Relaxed surfaces of ZrFe2CP (Cmcm)

Miller indices refer to the conventional cell with roughly a = 3.5 Å, b = 10.3 Å, c = 6.5 Å. A slab's termination, or an adsorbate's site, needn't be the most stable one. Unless it was free, the lattice is the bulk crystal's, which may come from another functional.

A (112) slab (16 C, 32 Fe, 16 P and 16 Zr atoms), relaxed in RPBE:
80
Lattice="9.6317 0 0 2.5658 10.6661 0 0 0 23.3131" pbc="T T F"
P 1.104 2.484 7.641
P 2.387 7.817 7.641
Fe 3.22 3.173 7.663
Fe 4.502 8.506 7.663
C 3.522 4.826 8.044
C 8.3 4.777 8.014
C 9.582 10.11 8.014
C 4.805 10.159 8.044
Fe 8.614 3.016 8.076
Fe 9.897 8.349 8.076
Zr 5.922 4.36 8.212
Zr 7.205 9.693 8.212
Fe 6.841 1.214 8.303
Zr 10.724 5.233 8.338
Fe 8.124 6.547 8.303
Zr 12.007 10.566 8.338
P 4.696 1.791 8.588
P 5.979 7.124 8.588
Fe 2.488 1.074 8.776
Fe 3.771 6.407 8.776
P 8.194 1.881 9.939
Fe 0.715 2.607 9.88
P 9.477 7.214 9.939
Fe 1.998 7.94 9.88
Fe 6.035 2.464 10.351
Zr 3.374 3.808 10.391
Fe 7.318 7.797 10.351
Zr 4.657 9.141 10.391
C 5.775 4.236 10.488
C 10.596 4.254 10.49
C 7.058 9.569 10.488
C 11.879 9.587 10.49
Fe 4.242 0.67 10.611
Zr 8.181 4.659 10.575
Fe 5.525 6.003 10.611
Zr 9.464 9.992 10.575
P 2.109 1.264 11.025
P 3.392 6.597 11.025
Fe 9.566 0.552 11.145
Fe 10.849 5.885 11.145
Fe 7.783 2.074 12.168
Fe 9.065 7.408 12.168
P 5.608 1.363 12.288
P 6.891 6.696 12.288
Fe 3.475 1.956 12.702
Zr 0.82 3.301 12.738
Fe 4.758 7.289 12.702
Zr 2.102 8.634 12.738
C 3.225 3.723 12.825
C 8.036 3.706 12.824
C 9.319 9.039 12.824
C 4.508 9.056 12.825
Zr 5.626 4.152 12.922
Zr 6.909 9.485 12.922
Fe 1.682 0.163 12.962
Fe 2.965 5.496 12.962
Fe 7.003 0.02 13.433
P 9.155 0.746 13.374
Fe 8.285 5.353 13.433
P 10.438 6.079 13.374
Fe 5.23 1.553 14.537
Fe 6.512 6.886 14.537
P 3.021 0.836 14.725
P 4.304 6.169 14.725
Fe 0.876 1.413 15.01
Zr 7.908 2.727 14.975
Fe 2.159 6.746 15.01
Zr 9.191 8.06 14.975
Zr 3.078 3.6 15.101
Zr 4.361 8.933 15.101
Fe 10.018 4.943 15.237
Fe 11.301 10.276 15.237
C 5.479 3.134 15.269
C 10.332 3.183 15.299
C 6.761 8.467 15.269
C 11.615 8.516 15.299
P 6.613 0.142 15.672
Fe 5.781 4.786 15.651
P 7.896 5.476 15.672
Fe 7.064 10.119 15.651

A (112) slab with H added as an adsorbate (16 C, 32 Fe, 1 H, 16 P and 16 Zr atoms), relaxed in RPBE with the first 44 atoms held:
81
Lattice="9.6317 0 0 2.5658 10.6661 0 0 0 23.3131" pbc="T T F"
P 1.104 2.484 6.391
Fe 3.22 3.173 6.413
P 2.387 7.817 6.391
Fe 4.502 8.506 6.413
Fe 8.614 3.016 6.826
C 3.522 4.826 6.794
C 8.3 4.777 6.764
Fe 9.897 8.349 6.826
C 9.582 10.11 6.764
C 4.805 10.159 6.794
Zr 5.922 4.36 6.962
Zr 7.205 9.693 6.962
Fe 6.841 1.214 7.053
Zr 10.724 5.233 7.088
Fe 8.124 6.547 7.053
Zr 12.007 10.566 7.088
P 4.696 1.791 7.338
P 5.979 7.124 7.338
Fe 2.488 1.074 7.526
Fe 3.771 6.407 7.526
Fe 0.715 2.607 8.63
Fe 1.998 7.94 8.63
P 8.194 1.881 8.689
P 9.477 7.214 8.689
Fe 6.035 2.464 9.101
Zr 3.374 3.808 9.141
Fe 7.318 7.797 9.101
Zr 4.657 9.141 9.141
C 5.775 4.236 9.238
C 10.596 4.254 9.24
C 7.058 9.569 9.238
C 11.879 9.587 9.24
Zr 8.181 4.659 9.325
Zr 9.464 9.992 9.325
Fe 4.242 0.67 9.361
Fe 5.525 6.003 9.361
P 2.109 1.264 9.775
P 3.392 6.597 9.775
Fe 9.566 0.552 9.895
Fe 10.849 5.885 9.895
Fe 7.783 2.074 10.918
Fe 9.065 7.408 10.918
P 5.608 1.363 11.038
P 6.891 6.696 11.038
Fe 4.764 7.292 11.445
Fe 3.473 1.962 11.454
Zr 0.818 3.297 11.483
Zr 2.104 8.627 11.494
C 3.217 3.727 11.581
C 8.034 3.706 11.574
C 9.319 9.038 11.576
C 4.508 9.057 11.571
Fe 1.686 0.163 11.707
Zr 5.618 4.155 11.674
Fe 2.963 5.502 11.706
Zr 6.91 9.485 11.671
P 9.149 0.737 12.115
P 10.439 6.067 12.148
Fe 6.996 0.021 12.184
Fe 8.294 5.349 12.189
Fe 5.217 1.556 13.289
Fe 6.518 6.887 13.285
P 3.018 0.837 13.477
P 4.315 6.182 13.458
Zr 7.887 2.725 13.72
Zr 9.192 8.058 13.721
Fe 0.867 1.389 13.758
Fe 2.173 6.75 13.79
Zr 4.367 8.93 13.845
Zr 3.039 3.633 13.861
C 5.449 3.136 14.023
C 10.283 3.137 14.03
Fe 10.011 4.906 14.038
C 6.765 8.465 14.021
C 11.619 8.522 14.045
Fe 11.304 10.276 13.983
P 6.612 0.146 14.425
Fe 5.772 4.786 14.388
P 7.883 5.467 14.422
Fe 7.066 10.117 14.397
H 1.757 5.419 14.855

A (112) slab with H added as an adsorbate (16 C, 32 Fe, 1 H, 16 P and 16 Zr atoms), relaxed in RPBE with the first 44 atoms held:
81
Lattice="9.6317 0 0 2.5658 10.6661 0 0 0 23.3131" pbc="T T F"
P 1.104 2.484 6.391
Fe 3.22 3.173 6.413
P 2.387 7.817 6.391
Fe 4.502 8.506 6.413
Fe 8.614 3.016 6.826
C 3.522 4.826 6.794
C 8.3 4.777 6.764
Fe 9.897 8.349 6.826
C 9.582 10.11 6.764
C 4.805 10.159 6.794
Zr 5.922 4.36 6.962
Zr 7.205 9.693 6.962
Fe 6.841 1.214 7.053
Zr 10.724 5.233 7.088
Fe 8.124 6.547 7.053
Zr 12.007 10.566 7.088
P 4.696 1.791 7.338
P 5.979 7.124 7.338
Fe 2.488 1.074 7.526
Fe 3.771 6.407 7.526
Fe 0.715 2.607 8.63
Fe 1.998 7.94 8.63
P 8.194 1.881 8.689
P 9.477 7.214 8.689
Fe 6.035 2.464 9.101
Zr 3.374 3.808 9.141
Fe 7.318 7.797 9.101
Zr 4.657 9.141 9.141
C 5.775 4.236 9.238
C 10.596 4.254 9.24
C 7.058 9.569 9.238
C 11.879 9.587 9.24
Zr 8.181 4.659 9.325
Zr 9.464 9.992 9.325
Fe 4.242 0.67 9.361
Fe 5.525 6.003 9.361
P 2.109 1.264 9.775
P 3.392 6.597 9.775
Fe 9.566 0.552 9.895
Fe 10.849 5.885 9.895
Fe 7.783 2.074 10.918
Fe 9.065 7.408 10.918
P 5.608 1.363 11.038
P 6.891 6.696 11.038
Fe 4.761 7.3 11.434
Fe 3.474 1.961 11.454
Zr 0.824 3.305 11.495
Zr 2.103 8.638 11.49
C 3.227 3.725 11.601
C 8.035 3.703 11.578
Zr 5.631 4.142 11.626
C 9.321 9.039 11.573
C 4.511 9.066 11.577
Fe 1.683 0.171 11.713
Fe 2.962 5.497 11.718
Zr 6.907 9.482 11.674
P 9.161 0.753 12.129
P 10.428 6.076 12.124
Fe 7.007 0.018 12.184
Fe 8.269 5.349 12.195
Fe 5.249 1.568 13.272
Fe 6.494 6.867 13.31
P 4.297 6.207 13.435
P 3.038 0.847 13.476
Zr 7.937 2.744 13.737
Zr 9.182 8.068 13.723
Fe 0.895 1.433 13.76
Fe 2.143 6.762 13.755
C 5.568 3.162 13.914
Zr 3.123 3.635 13.911
Zr 4.36 8.94 13.852
Fe 10.009 4.958 13.998
C 6.757 8.461 14.017
Fe 11.305 10.291 13.992
C 10.354 3.203 14.063
C 11.607 8.529 14.052
P 6.615 0.158 14.422
P 7.849 5.457 14.439
Fe 7.073 10.116 14.383
Fe 5.657 4.781 14.498
H 4.491 4.465 15.544
